Relaxed crystal structures

Sn3Te4 (Cmmm), relaxed in r2SCAN:
{"group": "Cmmm", "cell": {"a": 8.896, "b": 12.299, "c": 4.291}, "sites": [["Sn", "2a", 0, 0, 0], ["Sn", "4f", 0.25, 0.25, 0.5], ["Te", "4h", 0.2437, 0, 0.5], ["Te", "4i", 0, 0.2525, 0]]}

As8Te3 (R-3m), relaxed in r2SCAN:
{"group": "R-3m", "cell": {"a": 3.881, "c": 64.704}, "sites": [["As", "6c", 0, 0, 0.1029], ["As", "6c", 0, 0, 0.1762], ["As", "6c", 0, 0, 0.3631], ["As", "6c", 0, 0, 0.4556], ["Te", "3a", 0, 0, 0], ["Te", "6c", 0, 0, 0.2781]]}

Ge3Te4 (Cmmm), relaxed in r2SCAN:
{"group": "Cmmm", "cell": {"a": 8.371, "b": 11.578, "c": 4.037}, "sites": [["Ge", "2a", 0, 0, 0], ["Ge", "4f", 0.25, 0.25, 0.5], ["Te", "4h", 0.2463, 0, 0.5], ["Te", "4i", 0, 0.2515, 0]]}

Ge3Te4 (P1), relaxed in r2SCAN:
{"group": "P1", "cell": {"a": 7.307, "b": 7.66, "c": 4.018, "alpha": 85.23, "beta": 90.29, "gamma": 113.14}, "sites": [["Ge", "1a", 0.006, 0.018, 0.008], ["Ge", "1a", -0.0187, 0.5832, 0.5594], ["Ge", "1a", 0.4837, 0.0719, 0.5306], ["Te", "1a", 0.2601, 0.2719, 0.4767], ["Te", "1a", 0.7436, 0.7669, 0.5388], ["Te", "1a", 0.7616, 0.2531, -0.01], ["Te", "1a", 0.249, 0.7676, 0.016]]}
